Relaxed structures from a DFT study of the reaction Al-O + NH3 → Al-NH2 + H-O of one molecule with one Al-O bond in amorphous Zr2Al2O7

They can include metastable forms, forms that only their symmetry keeps from distorting, and reference structures, such as a clean host or a free molecule. Many lattices were held, and may come from another functional. Learned potentials proposed many of the starting structures, and made any amorphous part.

A cell of the film with the gas or its products, at a minimum along the reaction's path (20 Al, 3 H, 1 N, 70 O and 20 Zr atoms), relaxed in r2SCAN+rVV10:
114
Lattice="10.7148 -0.112 -0.1172 -0.1106 10.9551 0.1812 -0.1167 0.1838 10.5795" pbc="T T T"
O 9.458 2.418 0.061
O 4.964 0.793 0.162
O 8.876 7.259 0.163
O 7.815 10.581 0.208
Zr 9.899 0.251 0.433
O 6.94 5.346 0.533
O 1.407 7.529 0.538
O 9.559 5.05 0.866
Zr 3.062 0.28 1.02
O 3.641 9.01 0.99
O 2.822 5.137 1.319
O 0.866 3.224 1.371
Al 5.383 4.996 1.369
Al 8.222 6.17 1.487
O 7.573 2.982 1.56
O 0.964 10.889 1.588
O 4.841 6.61 1.672
Zr 5.565 8.484 1.825
O 9.629 9.347 1.942
Zr 9.629 3.323 2.116
Zr 2.822 7.079 2.128
O 9.792 1.178 2.264
O 3.224 2.202 2.368
O 7.442 7.53 2.43
Zr 2.155 3.888 2.831
Al 0.535 9.684 2.785
O 5.309 4.187 2.906
O 6.49 9.879 2.923
O 8.199 5.04 3.02
O 3.131 10.751 3.248
O 1.758 8.548 3.275
Zr 6.792 3.093 3.44
O 5.668 1.392 3.516
O 0.2 4.384 3.537
O 4.343 8.118 3.506
Zr 8.386 9.048 3.506
Al 3.878 1.317 3.744
O 2.436 5.842 3.737
Al 9.595 0.91 3.993
O 8.975 2.65 4.055
O 10.528 10.196 4.182
O 8.17 -0.009 4.31
Al 3.1 9.27 4.344
Al 6.229 10.861 4.422
Al 8.223 5.941 4.496
O 9.16 7.448 4.578
O 1.862 2.873 4.725
O 4.679 10.025 5.05
O 6.565 6.118 5.113
O 7.143 8.845 5.285
Zr -0.042 3.586 5.375
Zr 5.386 7.827 5.428
O 10.54 1.182 5.533
O 3.804 1.5 5.501
O 6.841 3.37 5.538
Al 2.246 6.151 5.485
O 9.286 5.245 5.749
O 3.349 7.741 5.664
O 3.839 4.826 5.867
O 0.966 7.428 5.925
O 2.141 9.893 5.943
O 6.417 0.584 5.996
Al 0.455 10.529 5.958
O 1.3 4.775 6.239
Al 10.004 7.309 6.18
Zr 2.86 3.097 6.589
Zr 5.734 4.805 6.561
O 9.805 9.162 6.685
Al 2.213 8.287 7.025
Zr 7.548 9.909 7.003
Zr 4.356 10.91 6.989
O 9.261 3.006 7.054
O 5.545 9.128 7.079
Zr 7.174 2.15 7.223
Al 10.248 1.458 7.415
O 5.176 2.958 7.449
H 3.252 5.772 7.391
O 5.384 6.64 7.39
O 8.64 0.624 7.52
Al 9.041 4.876 7.493
O 1.093 2.571 7.7
N 2.542 6.454 7.658
O 0.621 10.983 7.743
O 9.67 6.626 7.83
H 1.719 5.912 7.909
O 3.33 1.287 7.968
O 7.329 4.523 8.016
O 6.009 0.222 8.328
O 3.479 9.085 8.304
Al -0.147 9.556 8.444
O 7.515 8.614 8.482
O 3.182 4.098 8.596
H 2.966 6.8 8.553
O 1.094 8.337 8.62
Al 1.776 0.964 8.819
Zr 5.285 8.064 8.805
O 9.644 4.551 9.131
O 0.027 1.338 9.434
O 6.761 2.357 9.449
Zr 4.376 2.64 9.397
O 1.266 5.294 9.813
O 3.659 7.03 9.837
O 9.692 9.653 9.765
Zr 10.466 6.591 9.873
Al 6.417 0.652 9.993
Zr 0.508 3.371 9.968
Al 2.44 8.747 9.998
O 2.081 10.515 10.004
Al 3.079 5.275 10.094
O 2.401 2.104 10.201
Zr 7.842 3.997 10.164
Al 8.043 8.983 10.167
O 6.212 8.68 10.528
O 4.611 4.292 10.572

A cell of the film after the reaction (20 Al, 3 H, 1 N, 70 O and 20 Zr atoms), relaxed in r2SCAN+rVV10:
114
Lattice="10.7148 -0.112 -0.1172 -0.1106 10.9551 0.1812 -0.1167 0.1838 10.5795" pbc="T T T"
O 9.427 2.417 0.101
O 4.941 0.816 0.187
O 8.853 7.245 0.181
O 7.786 10.584 0.244
Zr 9.875 0.251 0.467
O 6.893 5.335 0.595
O 1.387 7.529 0.587
O 9.508 5.034 0.915
O 3.62 9.036 1.03
Zr 3.041 0.291 1.052
O 2.787 5.173 1.343
O 0.835 3.231 1.397
Al 5.313 5.008 1.412
Al 8.187 6.172 1.522
O 7.531 2.985 1.62
O 0.943 10.91 1.63
O 4.81 6.633 1.699
Zr 5.54 8.511 1.849
O 9.613 9.353 1.987
Zr 9.596 3.312 2.155
Zr 2.801 7.099 2.189
O 9.767 1.174 2.302
O 3.208 2.237 2.385
O 7.419 7.542 2.455
Zr 2.111 3.91 2.845
Al 0.518 9.702 2.826
O 5.232 4.236 2.995
O 6.477 9.9 2.951
O 8.156 5.043 3.071
O 1.749 8.577 3.316
O 3.117 10.784 3.282
Zr 6.777 3.142 3.496
O 4.341 8.145 3.525
Zr 8.359 9.043 3.542
O 5.652 1.443 3.55
O 0.167 4.38 3.564
Al 3.849 1.357 3.774
O 2.427 5.859 3.825
Al 9.572 0.899 4.03
O 8.934 2.638 4.089
O 10.514 10.203 4.228
Al 3.093 9.303 4.391
Al 6.211 10.902 4.438
O 8.038 10.937 4.531
Al 8.214 5.932 4.554
O 9.14 7.441 4.624
O 1.853 2.847 4.728
H 4.257 4.654 4.652
O 4.686 10.067 5.063
O 6.552 6.104 5.172
O 7.139 8.823 5.326
Zr -0.07 3.562 5.4
O 3.809 1.538 5.536
Zr 5.366 7.846 5.452
O 10.513 1.186 5.572
O 6.852 3.394 5.602
O 4.007 4.697 5.607
Al 2.157 6.221 5.601
O 3.345 7.859 5.657
O 9.268 5.198 5.781
O 6.409 0.602 6.024
O 0.925 7.527 5.963
O 2.156 9.967 5.994
Al 0.457 10.542 5.998
O 1.289 4.729 6.213
Al 9.976 7.379 6.23
Zr 2.825 3.086 6.622
Zr 5.842 4.83 6.706
O 9.768 9.193 6.736
Zr 7.525 9.904 7.033
Zr 4.321 10.911 7.008
O 9.245 2.999 7.12
Al 2.236 8.286 7.118
O 5.515 9.144 7.107
Zr 7.157 2.111 7.267
N 2.607 6.475 7.441
O 5.393 6.66 7.42
Al 10.228 1.457 7.461
O 5.201 2.986 7.503
Al 9.075 4.878 7.534
O 8.63 0.609 7.57
O 1.079 2.57 7.719
H 3.531 6.195 7.717
O 9.653 6.636 7.848
O 0.604 10.993 7.787
O 3.312 1.318 7.99
H 1.939 5.934 7.977
O 7.359 4.573 8.095
O 3.457 9.176 8.342
O 5.994 0.264 8.352
O 3.221 4.145 8.526
O 7.5 8.622 8.51
Al -0.171 9.576 8.492
O 1.057 8.345 8.684
Zr 5.205 8.085 8.847
Al 1.766 0.971 8.855
O 9.647 4.571 9.182
Zr 4.359 2.67 9.428
O 0.015 1.352 9.473
O 6.748 2.381 9.499
O 1.262 5.301 9.8
O 3.619 7.096 9.835
O 9.669 9.66 9.816
Zr 10.476 6.621 9.884
Al 6.397 0.671 10.028
Zr 0.488 3.381 10.002
Al 2.425 8.73 10.024
O 2.061 10.524 10.047
Al 3.056 5.373 10.052
O 2.386 2.14 10.212
Zr 7.836 4.016 10.219
Al 8.015 8.979 10.193
O 6.18 8.684 10.545
O 4.552 4.342 10.579

A cell of the film with the gas or its products, at a minimum along the reaction's path (20 Al, 3 H, 1 N, 70 O and 20 Zr atoms), relaxed in r2SCAN+rVV10:
114
Lattice="10.6867 0.0143 -0.0203 0.0135 10.9245 -0.0034 -0.0197 -0.003 10.4677" pbc="T T T"
O 8.623 0.362 0.127
Al 3.891 2.738 0.135
O 5.659 2.534 0.152
Zr 2.724 7.759 0.341
O 5.863 10.459 0.287
O 7.609 4.366 0.388
O 0.373 0.936 0.711
O 9.488 6.274 0.826
O 1.766 5.628 0.854
Al 9.299 4.497 1.208
O 2.708 2.914 1.468
O 4.822 4.479 1.456
Zr 5.322 6.428 1.654
O 1.978 10.088 1.673
O 7.614 9.665 1.76
Zr 6.691 3.086 1.894
Zr 8.71 7.897 1.922
O 4.307 8.228 1.855
O 8.872 2.803 1.956
O 10.049 9.526 1.97
Zr 9.059 0.466 2.122
Al 6.123 10.586 2.07
O 1.876 7.605 2.242
O 7.027 1.136 2.289
Zr 1.887 1.221 2.314
O 7.17 6.442 2.321
Al 0.967 5.99 2.537
O 10.391 4.645 2.644
Al 0.852 8.974 2.666
O 3.772 0.402 2.929
Zr 3.59 4.055 3.113
O 0.017 1.473 3.232
O 5.191 2.634 3.266
O 10.422 7.326 3.281
Zr 3.589 9.32 3.437
O 4.491 5.948 3.462
Al 10.118 3.163 3.626
O 5.744 9.828 3.595
O 7.094 4.317 3.67
O 2.506 2.414 3.941
O 1.987 5.247 3.852
O 7.952 7.935 3.948
Al 7.314 6.081 4.144
O 8.58 10.629 4.11
O 1.528 9.521 4.187
Al 7.19 9.501 4.686
Zr 4.096 1.43 4.786
O 8.883 2.508 4.851
Al 6.272 3.258 4.873
O 4.096 8.203 5.023
Al 4.401 6.51 5.128
Al 9.395 0.82 5.219
O 4.557 3.734 5.229
O 0.226 3.848 5.24
Zr 9.739 7.621 5.213
O 6.086 1.536 5.465
O 8.643 5.866 5.459
O 6.13 6.339 5.5
O 3.371 10.588 5.485
Al 1.55 5.124 5.639
O 0.419 0.714 5.746
Al 1.535 10.084 5.964
O 0.562 6.532 6.099
O 6.04 9.784 6.131
O 3.272 5.701 6.203
O 8.128 8.656 6.18
O 7.087 3.916 6.32
O 10.63 9.184 6.326
Zr 9.169 3.95 6.383
O 8.479 0.312 6.638
O 3.159 2.052 6.576
Al 4.172 9.336 6.587
O 2.437 8.758 6.936
Al 6.898 5.639 6.987
Zr 1.229 2.02 7.124
Zr 3.859 3.853 7.222
Zr 6.507 0.789 7.331
O 1.745 4.127 7.293
Al 6.656 8.564 7.379
Al 9.094 9.6 7.365
O 9.959 2.655 7.649
O 4.943 8.038 7.622
O 1.685 0.041 7.804
O 5.389 2.511 7.922
Zr 1.03 7.677 7.886
O 5.392 5.216 8.023
O 7.253 7.042 8.019
O 4.828 10.751 7.979
H 9.341 0.53 8.107
H 0.339 10.765 8.118
O 8.233 4.844 8.185
O 9.674 8.093 8.225
O 7.426 9.837 8.465
Al 4.409 6.663 8.555
N 10.038 10.82 8.581
O 7.796 1.978 8.763
O 0.12 5.902 8.757
O 2.62 6.607 8.862
Zr 6.674 3.551 9.079
O 1.162 2.175 9.183
O 3.384 3.857 9.342
Zr 8.89 6.589 9.274
H 9.758 10.448 9.495
Zr 1.422 4.592 9.588
Zr 9.818 2.031 9.734
Al 4.521 10.704 9.681
O 1.069 8.705 9.802
O 3.378 9.437 9.883
Zr 1.688 10.733 9.901
O 3.384 1.013 10.293
O 4.651 6.84 10.269
Al 7.501 9.858 10.314
O 10.309 3.857 10.377
O 8.023 8.138 10.41

A cell of the film with the gas or its products, at a minimum along the reaction's path (20 Al, 3 H, 1 N, 70 O and 20 Zr atoms), relaxed in r2SCAN+rVV10:
114
Lattice="10.6867 0.0143 -0.0203 0.0135 10.9245 -0.0034 -0.0197 -0.003 10.4677" pbc="T T T"
O 7.961 8.056 -0.017
O 8.653 0.211 0.12
O 5.625 2.507 0.143
Al 3.853 2.675 0.063
O 5.846 10.441 0.314
O 7.508 4.517 0.402
Zr 2.724 7.665 0.369
O 0.419 0.906 0.648
O 1.772 5.585 0.85
O 9.538 6.272 0.873
Al 9.265 4.476 1.167
O 8.819 2.625 1.374
O 2.746 2.922 1.432
O 4.872 4.491 1.475
Zr 5.381 6.42 1.639
O 1.989 10.061 1.71
Zr 6.666 3.079 1.833
O 7.598 9.64 1.786
O 4.279 8.176 1.878
Zr 8.715 7.888 1.954
O 10.05 9.513 2.017
Zr 9.049 0.46 2.105
Al 6.126 10.592 2.094
Zr 1.928 1.219 2.234
O 1.812 7.563 2.225
O 7.041 1.136 2.328
O 7.201 6.447 2.376
Al 0.904 5.948 2.501
O 10.337 4.498 2.638
Al 0.861 8.961 2.684
O 3.789 0.401 2.919
O 0.034 1.516 3.13
Zr 3.594 4.074 3.08
O 5.183 2.63 3.241
O 10.387 7.251 3.304
O 4.486 5.954 3.444
Zr 3.599 9.321 3.444
O 7.14 4.271 3.626
O 5.741 9.816 3.608
Al 10.421 3.149 3.808
O 1.944 5.221 3.827
O 2.468 2.419 3.892
O 7.972 7.956 3.98
O 8.591 10.643 4.119
Al 7.362 6.047 4.151
O 1.52 9.464 4.225
Al 7.199 9.513 4.703
Zr 4.071 1.452 4.773
O 9.005 2.524 4.823
Al 6.265 3.246 4.83
O 4.095 8.215 5.042
Al 4.434 6.528 5.102
Al 9.389 0.818 5.248
O 4.552 3.736 5.195
Zr 9.745 7.652 5.225
O 0.332 3.854 5.358
O 6.066 1.536 5.458
O 8.679 5.865 5.464
O 6.155 6.326 5.477
O 3.363 10.605 5.487
Al 1.601 5.181 5.651
O 0.427 0.737 5.758
Al 1.529 10.104 5.979
O 0.597 6.579 6.089
O 6.037 9.793 6.145
O 3.306 5.722 6.173
O 8.139 8.679 6.206
O 7.097 3.911 6.273
Zr 9.164 3.952 6.403
O 10.628 9.207 6.38
O 8.436 0.331 6.64
O 3.136 2.084 6.553
Al 4.169 9.351 6.603
Al 6.903 5.635 6.977
O 2.433 8.81 6.984
Zr 1.226 2.071 7.181
Zr 3.879 3.871 7.203
Zr 6.49 0.79 7.342
O 1.792 4.183 7.316
Al 6.66 8.559 7.382
Al 9.079 9.625 7.424
O 4.948 8.038 7.623
O 9.927 2.651 7.651
O 1.7 0.12 7.886
O 5.398 2.523 7.906
Zr 1.007 7.685 7.891
O 5.401 5.227 7.997
O 7.273 7.034 8.005
O 4.811 10.75 8.004
H 9.41 0.652 8.06
O 8.212 4.829 8.175
H 0.295 10.84 8.181
O 9.661 8.116 8.289
O 7.403 9.819 8.487
Al 4.41 6.664 8.552
N 9.995 10.878 8.576
O 0.11 5.921 8.701
O 7.78 1.993 8.83
O 2.622 6.596 8.85
Zr 6.655 3.569 9.09
O 1.151 2.397 9.213
O 3.433 3.86 9.317
Zr 8.887 6.564 9.295
Zr 1.424 4.586 9.528
H 9.608 10.673 9.547
Al 4.497 10.656 9.704
Zr 9.79 2.089 9.83
O 1.053 8.631 9.855
O 3.375 9.366 9.903
Zr 1.659 10.592 9.916
O 3.339 0.952 10.318
O 10.241 3.987 10.264
O 4.662 6.809 10.267
Al 7.469 9.783 10.333

A cell of the film after the reaction (20 Al, 3 H, 1 N, 70 O and 20 Zr atoms), relaxed in r2SCAN+rVV10:
114
Lattice="10.6867 0.0143 -0.0203 0.0135 10.9245 -0.0034 -0.0197 -0.003 10.4677" pbc="T T T"
O 8.552 0.433 0.133
O 5.641 2.542 0.149
Al 3.866 2.696 0.127
Zr 2.719 7.698 0.325
O 5.858 10.429 0.27
O 7.569 4.355 0.403
O 0.318 0.974 0.829
O 1.754 5.558 0.837
O 9.466 6.257 0.814
Al 9.278 4.462 1.163
O 2.704 2.889 1.482
O 4.816 4.488 1.475
Zr 5.319 6.43 1.674
O 1.953 10.107 1.708
O 7.62 9.667 1.756
Zr 6.661 3.094 1.908
Zr 8.714 7.891 1.928
O 4.266 8.206 1.882
O 10.042 9.528 1.984
Al 6.128 10.581 2.047
Zr 9.04 0.466 2.107
O 8.827 2.84 2.057
O 1.799 7.574 2.18
O 7 1.139 2.283
O 7.166 6.476 2.342
Zr 1.844 1.235 2.359
Al 0.938 5.972 2.511
O 10.39 4.637 2.582
Al 0.847 8.962 2.67
O 3.727 0.43 2.946
Zr 3.567 4.068 3.114
O 5.174 2.646 3.282
O 10.386 7.32 3.313
O 10.585 1.455 3.363
Zr 3.597 9.344 3.444
O 4.469 5.95 3.472
Al 9.993 3.219 3.603
O 5.74 9.855 3.584
O 7.084 4.347 3.695
O 1.967 5.253 3.833
O 2.469 2.437 3.969
O 7.94 7.957 3.99
O 8.583 10.653 4.124
Al 7.305 6.112 4.171
O 1.543 9.475 4.199
Al 7.197 9.538 4.677
Zr 4.089 1.458 4.787
O 8.85 2.527 4.899
Al 6.278 3.281 4.9
Al 9.595 0.867 5.024
O 4.121 8.216 5.024
Al 4.381 6.514 5.131
O 4.56 3.756 5.242
O 0.125 3.955 5.176
Zr 9.732 7.661 5.264
O 6.085 1.553 5.48
O 8.595 5.912 5.547
O 6.107 6.353 5.512
O 3.396 10.589 5.486
Al 1.511 5.118 5.613
O 0.539 0.69 5.759
Al 1.589 10.056 5.975
O 0.56 6.545 6.104
O 6.06 9.826 6.128
O 3.231 5.705 6.184
O 8.187 8.803 6.204
O 7.095 3.927 6.349
Zr 9.183 3.951 6.412
O 10.681 9.215 6.361
O 8.669 0.447 6.63
O 3.21 2.059 6.585
Al 4.198 9.337 6.585
O 2.478 8.734 6.936
Al 6.936 5.665 6.971
H 9.06 1.195 7.166
Zr 1.317 1.909 7.212
Zr 3.83 3.894 7.224
O 1.702 4.078 7.262
Zr 6.435 0.83 7.352
Al 6.71 8.609 7.371
Al 9.171 9.7 7.452
O 9.955 2.492 7.573
O 4.994 8.074 7.634
O 1.852 0.032 7.871
O 5.36 2.531 7.933
Zr 1.079 7.636 7.88
O 5.405 5.233 8.022
O 7.288 7.073 8
O 4.825 10.755 7.999
O 8.246 4.848 8.21
O 9.708 8.072 8.177
H 0.311 10.475 8.222
O 7.46 9.906 8.443
Al 4.464 6.697 8.567
O 7.749 1.981 8.691
O 0.14 5.867 8.761
O 2.678 6.598 8.848
N 10.177 10.676 8.813
Zr 6.655 3.579 9.08
O 1.149 2.143 9.237
O 3.345 3.816 9.337
Zr 8.923 6.603 9.26
H 10.073 9.914 9.495
Zr 1.361 4.492 9.607
Zr 9.762 1.857 9.656
Al 4.484 10.67 9.695
O 1.076 8.608 9.832
O 3.351 9.404 9.909
Zr 1.639 10.708 9.94
O 3.366 0.982 10.316
O 10.216 3.756 10.32
O 4.708 6.851 10.279
Al 7.521 9.887 10.291
O 8.11 8.194 10.386

A cell of the film with the gas or its products, at a minimum along the reaction's path (20 Al, 3 H, 1 N, 70 O and 20 Zr atoms), relaxed in r2SCAN+rVV10:
114
Lattice="10.9056 -0.0565 -0.1702 -0.058 10.5838 0.0321 -0.1712 0.032 10.5591" pbc="T T T"
O 3.301 5.03 -0.032
O 5.99 6.12 0.129
Zr 4.056 6.956 0.209
Al 2.257 9.401 0.168
Zr 9.848 5.367 0.259
O 0.618 4.055 0.588
O 3.972 8.964 0.752
O 8.764 7.211 0.906
Al 7.874 3.061 0.957
O 9.133 0.094 1.064
O 7.903 4.795 1.11
Zr 6.837 10.077 1.202
Zr 10.684 2.408 1.332
Zr 4.844 1.94 1.408
O 2.277 6.882 1.373
Zr 2.08 4.889 1.747
O 7.122 1.712 1.833
Al 6.333 5.305 1.756
O 3.146 0.965 1.883
O 6.391 8.223 1.918
O 1.955 9.404 2.033
O 3.486 3.45 2.168
O 4.72 6.002 2.243
O 5.339 0.112 2.367
O 9.168 3.223 2.432
O 0.013 5.865 2.417
Al 3.723 9.764 2.466
O 0.3 0.843 2.597
O 5.931 3.662 2.642
Zr 1.026 7.826 2.741
Zr 8.359 7.77 2.786
O 10.223 8.809 2.822
Al 9.588 10.511 2.852
O 0.896 3.361 3.092
O 7.082 6.098 3.146
O 7.926 9.808 3.119
Al 5.46 7.274 3.354
Zr 2.025 1.491 3.528
O 4.06 8.361 3.616
Zr 7.469 2.577 3.805
O 2.638 5.51 3.757
Zr 10.232 4.581 3.912
O 9.189 1.245 4.04
Zr 4.305 4.302 3.955
O 3.233 0.009 4.313
O 9.306 6.64 4.261
O 6.792 7.98 4.485
O 3.35 2.6 4.63
O 6.562 1.054 4.675
O 8.322 4.191 4.705
O 1.414 7.894 4.721
O 5.265 5.92 4.881
Al 3.494 9.023 5.244
Zr 7.133 9.8 5.212
O 0.907 0.837 5.26
Zr 7.439 6.119 5.302
Al 2.276 6.342 5.293
Al 10.284 1.603 5.369
O 5.691 3.223 5.376
O 0.543 5.69 5.367
Zr 4.652 1.282 5.597
O 10.761 3.294 5.572
O 9.162 9.135 5.604
O 5.078 9.819 5.746
Zr 10.464 7.516 5.939
O 3.513 7.436 6.187
O 2.863 5.016 6.4
O 9.252 1.059 6.66
O 9.062 6.173 6.674
Al 1.708 0.442 6.787
O 2.299 9.405 6.777
O 6.816 4.95 6.91
Zr 4.825 5.876 7.026
O 3.229 1.266 7.132
O 6.309 7.315 7.055
Al 6.214 3.253 7.158
Zr 0.874 4.623 7.188
O 7.352 9.776 7.267
Al 9.119 9.933 7.357
O 5.674 1.576 7.458
O 0.891 6.707 7.576
O 10.376 8.701 7.714
Al 8.473 4.917 7.828
O 0.644 1.325 7.898
O 7.858 3.109 7.942
Al 3.169 8.221 7.874
O 4.786 4.068 8.091
Al 6.271 8.706 8.102
O 10.132 4.162 8.184
O 4.599 9.297 8.314
Zr 9.604 2.091 8.441
O 1.874 3.465 8.608
O 4.091 6.786 8.645
Zr 4.437 0.627 8.8
O 9.159 0.142 8.964
Al 0.469 7.866 9.078
Al 3.44 3.947 9.231
Al 1.695 1.767 9.31
O 8.197 5.823 9.292
H 7.037 3.222 9.388
O 2.226 8.157 9.398
O 2.518 0.207 9.568
H 5.55 2.816 9.81
O 6.852 8.627 9.772
O 3.661 2.372 10.038
H 6.08 4.369 10.051
O -0.083 6.576 10.062
N 6.327 3.37 10.155
Al 7.304 7.006 10.254
O 5.632 0.71 10.42
O 0.249 1.441 10.37
O 9.023 2.832 10.402
Al 10.076 10.407 10.385
O 0.288 9.175 10.464

A cell of the film with the gas or its products, at a minimum along the reaction's path (20 Al, 3 H, 1 N, 70 O and 20 Zr atoms), relaxed in r2SCAN+rVV10:
114
Lattice="10.9056 -0.0565 -0.1702 -0.058 10.5838 0.0321 -0.1712 0.032 10.5591" pbc="T T T"
O 3.345 5.103 0.012
O 6.111 6.104 0.063
Al 2.305 9.502 0.149
Zr 10.044 5.359 0.177
Zr 4.076 7.053 0.152
O 0.717 4.015 0.601
O 4.024 9.03 0.72
Al 7.788 3.089 0.892
O 9.172 0.019 0.985
O 8.761 6.901 0.959
Zr 6.916 10.102 1.179
Zr 10.591 2.464 1.313
O 2.299 6.985 1.278
Zr 4.936 1.952 1.549
Al 6.165 5.491 1.706
O 7.322 1.643 1.826
Zr 2.127 4.995 1.762
O 3.227 0.975 1.851
O 6.359 3.796 1.852
O 6.514 8.221 1.856
O 9.096 3.877 1.97
O 2.004 9.451 2.005
O 4.654 6.203 2.158
O 5.456 0.033 2.391
O 0.383 0.863 2.431
O 3.365 3.474 2.365
O 0.142 5.934 2.369
Al 3.774 9.822 2.447
Zr 1.119 7.863 2.74
O 10.262 8.795 2.713
Zr 8.384 7.786 2.779
Al 9.677 10.531 2.754
O 7.122 6.054 3.04
O 0.731 3.387 3.128
O 8.03 9.872 3.171
Zr 2.07 1.597 3.441
Al 5.421 7.298 3.402
O 5.219 2.381 3.577
O 4.047 8.423 3.619
O 9.331 1.563 3.706
Zr 7.33 2.572 3.712
O 2.61 5.689 3.728
Zr 10.217 4.627 3.865
O 9.308 6.627 4.222
O 3.276 0.12 4.284
Zr 4.037 4.205 4.26
O 6.835 7.964 4.417
O 8.26 4.172 4.589
O 5.282 5.94 4.815
O 1.361 7.971 4.76
O 2.97 2.664 4.931
O 0.885 0.871 5.14
O 6.889 1.237 5.076
Al 10.286 1.686 5.21
Zr 7.444 6.081 5.244
Al 3.536 9.141 5.232
Zr 7.158 9.826 5.2
O 0.563 5.699 5.339
Al 2.27 6.466 5.308
Zr 4.718 1.404 5.549
O 9.19 9.098 5.548
O 10.7 3.36 5.607
O 5.409 3.443 5.682
O 5.142 9.918 5.667
Zr 10.487 7.515 5.902
O 3.555 7.529 6.163
O 2.954 5.061 6.253
O 9.359 1.012 6.512
Al 1.784 0.569 6.646
O 9.099 6.155 6.635
O 2.369 9.514 6.73
O 6.865 5.028 6.958
Zr 4.869 5.929 6.994
O 6.332 7.388 6.991
O 3.322 1.301 7.123
Zr 0.929 4.613 7.151
O 7.428 9.794 7.226
Al 6.214 3.345 7.257
Al 9.197 9.934 7.266
O 5.739 1.66 7.539
O 0.98 6.7 7.524
O 7.997 3.129 7.716
O 10.427 8.691 7.664
O 0.703 1.402 7.798
Al 8.56 4.915 7.789
Al 3.278 8.355 7.834
Al 6.337 8.754 8.079
O 4.821 4.227 8.182
O 10.244 4.21 8.234
Zr 9.64 2.095 8.31
O 4.697 9.41 8.303
O 1.992 3.489 8.627
O 4.157 6.89 8.614
Zr 4.515 0.759 8.845
O 9.229 0.172 8.861
Al 0.574 7.922 9.017
Al 1.638 1.813 9.247
H 7.156 3.114 9.173
Al 3.524 3.991 9.324
O 2.306 8.283 9.335
O 8.267 5.689 9.354
O 2.573 0.373 9.625
O 7.009 8.611 9.711
H 6.394 4.464 9.814
H 5.646 3.012 9.908
N 6.566 3.458 9.94
O 0.061 6.618 10.019
O 3.962 2.508 10.143
Al 7.406 7.001 10.203
O 0.214 1.527 10.304
O 8.997 2.828 10.333
Al 10.125 10.46 10.304
O 5.751 0.728 10.448
O 0.352 9.243 10.38

A cell of the film with the gas or its products, at a minimum along the reaction's path (20 Al, 3 H, 1 N, 70 O and 20 Zr atoms), relaxed in r2SCAN+rVV10:
114
Lattice="10.9056 -0.0565 -0.1702 -0.058 10.5838 0.0321 -0.1712 0.032 10.5591" pbc="T T T"
H 7.61 4.92 -0.074
O 3.358 4.961 0.026
O 5.992 6.198 0.152
Zr 4.016 6.944 0.177
Al 2.248 9.394 0.156
Zr 9.94 5.379 0.262
O 0.618 4.028 0.603
O 3.965 8.934 0.75
Al 7.788 2.924 0.825
O 7.766 4.712 0.895
O 8.762 7.144 0.91
O 9.16 0.11 1.059
Zr 6.831 10.08 1.232
O 2.245 6.84 1.335
Zr 4.858 1.956 1.358
Zr 10.622 2.392 1.356
Al 6.236 5.279 1.745
O 3.132 0.919 1.814
Zr 2.089 4.859 1.764
O 7.155 1.65 1.86
O 6.413 8.219 1.928
O 1.949 9.367 2.011
O 3.425 3.366 2.251
O 9.091 3.375 2.346
O 4.678 5.988 2.256
O 5.339 0.116 2.384
O 0.007 5.869 2.391
Al 3.718 9.77 2.454
O 0.339 0.828 2.567
O 5.908 3.648 2.654
Zr 1.052 7.806 2.746
Zr 8.368 7.75 2.794
O 10.235 8.779 2.802
Al 9.625 10.495 2.841
O 0.836 3.359 3.107
O 7.128 6.027 3.071
O 7.963 9.799 3.139
Al 5.446 7.26 3.345
Zr 2.079 1.518 3.462
O 4.05 8.349 3.601
Zr 7.469 2.58 3.787
O 2.615 5.51 3.75
O 9.255 1.328 3.949
Zr 10.23 4.57 3.92
Zr 4.277 4.274 4.009
O 3.239 0.006 4.268
O 9.302 6.616 4.263
O 6.806 7.926 4.453
O 6.614 1.05 4.702
O 3.343 2.583 4.686
O 8.329 4.168 4.725
O 1.436 7.909 4.726
O 5.282 5.906 4.864
O 0.937 0.865 5.236
Al 3.46 9.021 5.223
Zr 7.112 9.763 5.196
Al 10.313 1.619 5.331
Zr 7.438 6.072 5.287
Al 2.275 6.347 5.295
O 5.69 3.213 5.399
O 0.542 5.701 5.359
Zr 4.67 1.271 5.609
O 10.755 3.313 5.595
O 9.155 9.12 5.578
O 5.07 9.801 5.723
Zr 10.454 7.507 5.933
O 3.517 7.436 6.18
O 2.895 5.002 6.35
O 9.284 1.046 6.609
O 9.041 6.181 6.693
Al 1.709 0.466 6.782
O 2.292 9.415 6.764
O 6.804 4.953 6.915
Zr 4.825 5.864 7.028
O 3.243 1.261 7.118
O 6.293 7.324 7.064
Al 6.23 3.238 7.198
Zr 0.882 4.62 7.199
O 7.357 9.784 7.239
Al 9.124 9.945 7.325
O 5.677 1.557 7.485
O 0.908 6.72 7.556
O 10.371 8.706 7.69
Al 8.459 4.903 7.835
O 0.663 1.381 7.894
O 7.889 3.111 7.896
Al 3.162 8.22 7.857
O 4.809 4.06 8.123
Al 6.266 8.735 8.084
O 10.139 4.204 8.218
O 4.588 9.285 8.31
Zr 9.604 2.107 8.403
O 1.89 3.52 8.597
O 4.058 6.757 8.637
Zr 4.394 0.616 8.812
O 9.175 0.157 8.934
Al 0.477 7.889 9.045
Al 1.713 1.779 9.34
Al 3.476 3.894 9.267
O 8.132 5.792 9.332
O 2.227 8.131 9.397
O 2.462 0.139 9.491
H 6.053 2.505 9.608
O 6.892 8.695 9.747
O 3.475 2.281 10.021
H 5.857 4.057 9.994
O -0.082 6.574 10.006
Al 7.296 7.099 10.255
O 5.582 0.607 10.431
O 0.253 1.457 10.383
O 9.01 2.803 10.367
N 6.014 3.135 10.402
O 0.273 9.166 10.438
Al 10.091 10.429 10.359
